Relaxed surfaces of Fe2Mo3O12 (R-3)

Miller indices refer to the conventional cell with roughly a = 9.1 Å, c = 23.9 Å. A slab's termination, or an adsorbate's site, needn't be the most stable one. Unless it was free, the lattice is the bulk crystal's, which may come from another functional.

A (01-12) slab with H2O added as an adsorbate (8 Fe, 2 H, 12 Mo and 49 O atoms), relaxed in r2SCAN+U with the first 20 atoms held:
71
Lattice="9.1546 0 0 0 9.5962 0 0 0 27.9885" pbc="T T F"
O 5.549 2.363 5.986
O 8.667 6.802 6.21
O 6.035 6.941 7.311
Mo 5.982 1.751 7.494
O 5.55 0.011 7.584
Mo 7.737 6.421 7.564
O 7.762 1.933 7.743
O 7.831 4.647 7.889
O 1.396 4.5 8.144
O 1.294 1.78 8.24
Fe 4.695 7.993 8.171
O 2.972 8.988 8.21
Fe 9.055 3.198 8.31
O 3.644 6.311 8.301
O 5.051 2.624 8.754
O 8.372 7.299 8.987
Mo 2.062 0.527 9.221
Mo 2.511 5.34 9.233
O 5.136 8.099 10.041
O 8.852 3.274 10.215
O 0.832 9.246 10.12
O 1.579 6.436 10.242
O 3.338 4.185 10.291
O 3.167 1.283 10.374
Fe 4.591 2.698 10.667
Fe 9.148 7.559 10.736
O 5.876 1.142 10.993
O 6.116 3.939 11.042
Mo 7.83 4.143 11.4
O 8.244 5.847 11.382
Mo 5.905 9.019 11.365
O 7.585 8.526 11.5
O 0.942 7.829 12.481
O 4.141 2.667 12.655
O 5.042 8.688 12.857
O 8.209 3.487 12.978
O 1.612 2.832 14.006
O 0.887 5.482 14.09
Mo 1.316 7.182 14.06
Mo 3.289 2.325 14.163
O 3.034 7.378 14.411
O 3.286 0.591 14.499
Fe 0.005 3.75 14.708
Fe 4.547 8.628 14.808
O 5.987 0.435 15.095
O 5.837 7.146 15.099
O 7.548 4.844 15.225
O 8.364 2.026 15.291
O 0.309 8.052 15.26
O 4.029 3.181 15.536
Mo 7.124 1.187 16.213
Mo 6.614 5.984 16.182
O 0.743 4.006 16.483
O 4.118 8.629 16.716
O 5.428 5.078 17.109
O 6.259 2.361 17.21
Fe 0.08 8.11 17.156
O 7.87 9.54 17.231
O 7.722 6.817 17.293
Fe 4.495 3.32 17.475
O 1.268 6.641 17.622
O 1.407 9.344 17.733
O 3.636 1.642 17.895
Mo 1.334 4.865 17.925
Mo 3.19 9.507 17.974
O 3.026 4.348 18.224
O 0.345 4.472 19.247
H 6.289 3.555 19.442
O 5.323 3.515 19.458
O 3.617 8.881 19.484
H 5.016 4.343 19.846

A (01-12) slab with H2O added as an adsorbate (8 Fe, 2 H, 12 Mo and 49 O atoms), relaxed in r2SCAN+U with the first 20 atoms held:
71
Lattice="9.1546 0 0 0 9.5962 0 0 0 27.9885" pbc="T T F"
O 5.549 2.363 5.986
O 8.667 6.802 6.21
O 6.035 6.941 7.311
Mo 5.982 1.751 7.494
O 5.55 0.011 7.584
Mo 7.737 6.421 7.564
O 7.762 1.933 7.743
O 7.831 4.647 7.889
O 1.396 4.5 8.144
O 1.294 1.78 8.24
Fe 4.695 7.993 8.171
O 2.972 8.988 8.21
Fe 9.055 3.198 8.31
O 3.644 6.311 8.301
O 5.051 2.624 8.754
O 8.372 7.299 8.987
Mo 2.062 0.527 9.221
Mo 2.511 5.34 9.233
O 5.136 8.099 10.041
O 8.852 3.274 10.215
O 0.841 9.243 10.133
O 1.578 6.434 10.242
O 3.342 4.186 10.286
O 3.17 1.283 10.367
Fe 4.595 2.699 10.646
Fe 9.151 7.557 10.748
O 5.856 1.13 11.022
O 6.118 3.921 11.062
Mo 7.835 4.141 11.408
O 8.231 5.847 11.373
Mo 5.895 9.005 11.381
O 7.578 8.525 11.504
O 0.925 7.777 12.508
O 4.071 2.686 12.603
O 5.037 8.656 12.877
O 8.232 3.51 12.989
O 1.57 2.865 14.03
Mo 3.252 2.378 14.123
Mo 1.244 7.245 14.144
O 0.871 5.522 14.215
O 3.303 0.669 14.529
O 2.957 7.533 14.505
Fe 9.128 3.806 14.757
Fe 4.545 8.661 14.83
O 5.997 0.48 15.038
O 7.471 4.859 15.187
O 5.776 7.161 15.221
O 0.114 8.147 15.183
O 8.336 2.081 15.331
O 4.033 3.311 15.438
Mo 7.079 1.228 16.21
Mo 6.644 5.999 16.234
O 0.619 4.045 16.591
O 4.229 8.824 16.778
O 1.512 6.777 17.046
O 1.442 0.049 17.175
O 6.172 2.387 17.201
Fe 0.09 8.241 17.165
O 7.803 9.582 17.238
Fe 4.477 3.406 17.296
O 5.544 5.069 17.254
O 7.848 6.798 17.253
Mo 1.445 5.129 17.746
Mo 3.095 0.109 17.84
O 3.634 1.815 17.99
O 3.087 4.488 18.057
O 0.585 5.254 19.216
O 0.279 8.055 19.253
O 3.007 8.951 19.372
H 0.204 7.113 19.504
H 1.17 8.334 19.543

A (01-12) slab with NH3 added as an adsorbate (8 Fe, 3 H, 12 Mo, 1 N and 48 O atoms), relaxed in r2SCAN+U with the first 20 atoms held:
72
Lattice="9.1546 0 0 0 9.5962 0 0 0 27.9885" pbc="T T F"
O 5.549 2.363 5.986
O 8.667 6.802 6.21
O 6.035 6.941 7.311
Mo 5.982 1.751 7.494
O 5.55 0.011 7.584
Mo 7.737 6.421 7.564
O 7.762 1.933 7.743
O 7.831 4.647 7.889
O 1.396 4.5 8.144
O 1.294 1.78 8.24
Fe 4.695 7.993 8.171
O 2.972 8.988 8.21
Fe 9.055 3.198 8.31
O 3.644 6.311 8.301
O 5.051 2.624 8.754
O 8.372 7.299 8.987
Mo 2.062 0.527 9.221
Mo 2.511 5.34 9.233
O 5.136 8.099 10.041
O 8.852 3.274 10.215
O 0.831 9.246 10.119
O 1.578 6.435 10.242
O 3.338 4.185 10.291
O 3.165 1.285 10.376
Fe 4.588 2.697 10.672
Fe 9.147 7.559 10.735
O 5.864 1.137 11.009
O 6.117 3.936 11.04
Mo 7.831 4.143 11.4
O 8.242 5.847 11.381
Mo 5.901 9.012 11.37
O 7.584 8.526 11.502
O 0.947 7.825 12.478
O 4.142 2.681 12.66
O 5.037 8.658 12.857
O 8.212 3.49 12.978
O 1.621 2.851 14.03
O 0.872 5.492 14.111
Mo 1.312 7.188 14.064
Mo 3.298 2.334 14.172
O 3.028 7.38 14.422
O 3.292 0.596 14.496
Fe 9.152 3.748 14.71
Fe 4.542 8.63 14.806
O 6.004 0.408 15.064
O 5.816 7.135 15.13
O 7.524 4.835 15.217
O 8.373 2.012 15.276
O 0.307 8.081 15.251
O 4.045 3.175 15.543
Mo 7.131 1.167 16.189
Mo 6.616 5.976 16.197
O 0.686 4.009 16.503
O 4.121 8.659 16.723
Fe 0.09 8.119 17.147
O 6.253 2.328 17.178
O 5.45 5.074 17.159
O 7.87 9.529 17.227
O 7.748 6.807 17.285
Fe 4.517 3.334 17.508
O 1.29 6.656 17.591
O 1.408 9.351 17.76
O 3.631 1.65 17.944
Mo 1.317 4.883 17.919
Mo 3.193 9.515 17.992
O 2.999 4.342 18.194
O 0.355 4.524 19.272
N 5.327 3.454 19.519
H 6.319 3.674 19.506
O 3.637 8.89 19.503
H 5.204 2.572 20.004
H 4.843 4.176 20.042

A (01-12) slab with NH3 added as an adsorbate (8 Fe, 3 H, 12 Mo, 1 N and 48 O atoms), relaxed in r2SCAN+U with the first 20 atoms held:
72
Lattice="9.1546 0 0 0 9.5962 0 0 0 27.9885" pbc="T T F"
O 5.549 2.363 5.986
O 8.667 6.802 6.21
O 6.035 6.941 7.311
Mo 5.982 1.751 7.494
O 5.55 0.011 7.584
Mo 7.737 6.421 7.564
O 7.762 1.933 7.743
O 7.831 4.647 7.889
O 1.396 4.5 8.144
O 1.294 1.78 8.24
Fe 4.695 7.993 8.171
O 2.972 8.988 8.21
Fe 9.055 3.198 8.31
O 3.644 6.311 8.301
O 5.051 2.624 8.754
O 8.372 7.299 8.987
Mo 2.062 0.527 9.221
Mo 2.511 5.34 9.233
O 5.136 8.099 10.041
O 8.852 3.274 10.215
O 0.839 9.244 10.131
O 1.579 6.434 10.244
O 3.342 4.185 10.286
O 3.171 1.283 10.367
Fe 4.597 2.699 10.645
Fe 9.152 7.558 10.749
O 5.864 1.133 11.009
O 6.118 3.924 11.06
Mo 7.835 4.142 11.407
O 8.234 5.847 11.374
Mo 5.895 9.01 11.377
O 7.576 8.523 11.504
O 0.917 7.795 12.51
O 4.089 2.671 12.605
O 5.03 8.67 12.872
O 8.229 3.51 12.988
O 1.574 2.844 14
Mo 3.257 2.368 14.12
Mo 1.251 7.238 14.137
O 0.887 5.512 14.2
O 3.32 0.665 14.547
O 2.96 7.522 14.517
Fe 9.148 3.796 14.748
Fe 4.557 8.649 14.827
O 6.023 0.459 15.049
O 7.496 4.84 15.204
O 5.785 7.136 15.166
O 0.147 8.105 15.225
O 8.362 2.066 15.325
O 4.018 3.32 15.433
Mo 7.102 1.225 16.211
Mo 6.636 5.99 16.213
O 0.679 4.027 16.564
O 4.262 8.781 16.776
O 1.471 0.006 17.247
O 6.194 2.402 17.181
O 5.518 5.074 17.227
O 1.488 6.754 17.223
Fe 0.103 8.215 17.225
O 7.825 0.004 17.269
Fe 4.482 3.398 17.286
O 7.803 6.807 17.253
Mo 1.446 5.057 17.805
Mo 3.147 0.074 17.857
O 3.675 1.787 17.964
O 3.1 4.442 18.116
O 0.542 5.035 19.249
N 0.126 8.082 19.367
O 3.149 8.962 19.407
H 9.145 7.11 19.641
H 1.027 8.386 19.732
H 8.55 8.642 19.788

A (01-12) slab (8 Fe, 12 Mo and 48 O atoms), relaxed in r2SCAN+U with the first 20 atoms held:
68
Lattice="9.1546 0 0 0 9.5962 0 0 0 27.9885" pbc="T T F"
O 5.549 2.363 5.986
O 8.667 6.802 6.21
O 6.035 6.941 7.311
Mo 5.982 1.751 7.494
O 5.55 0.011 7.584
Mo 7.737 6.421 7.564
O 7.762 1.933 7.743
O 7.831 4.647 7.889
O 1.396 4.5 8.144
O 1.294 1.78 8.24
Fe 4.695 7.993 8.171
O 2.972 8.988 8.21
Fe 9.055 3.198 8.31
O 3.644 6.311 8.301
O 5.051 2.624 8.754
O 8.372 7.299 8.987
Mo 2.062 0.527 9.221
Mo 2.511 5.34 9.233
O 5.136 8.099 10.041
O 8.852 3.274 10.215
O 0.836 9.244 10.124
O 1.581 6.434 10.247
O 3.342 4.185 10.285
O 3.17 1.281 10.369
Fe 4.597 2.697 10.649
Fe 9.152 7.557 10.739
O 5.869 1.134 11.008
O 6.119 3.93 11.053
Mo 7.835 4.141 11.409
O 8.243 5.846 11.382
Mo 5.904 9.01 11.374
O 7.587 8.527 11.495
O 0.937 7.828 12.491
O 4.091 2.661 12.606
O 5.064 8.669 12.879
O 8.211 3.504 12.994
O 1.567 2.801 13.984
Mo 3.25 2.322 14.111
O 0.909 5.484 14.104
Mo 1.315 7.19 14.076
O 3.031 7.403 14.429
O 3.292 0.602 14.482
Fe 0.002 3.771 14.743
Fe 4.558 8.63 14.836
O 5.989 0.443 15.121
O 7.576 4.891 15.246
O 5.809 7.136 15.191
O 0.301 8.059 15.272
O 8.321 2.08 15.357
O 4.017 3.239 15.441
Mo 7.096 1.205 16.266
Mo 6.64 5.988 16.251
O 0.791 4.018 16.492
O 4.103 8.693 16.731
O 5.507 5.02 17.186
Fe 0.099 8.131 17.177
O 6.184 2.344 17.271
Fe 4.459 3.337 17.312
O 7.75 6.837 17.338
O 7.868 9.554 17.252
O 1.318 6.673 17.589
O 1.398 9.384 17.754
O 3.604 1.719 17.885
Mo 1.416 4.9 17.917
Mo 3.178 9.574 17.991
O 3.118 4.383 18.179
O 0.48 4.518 19.266
O 3.624 8.975 19.5
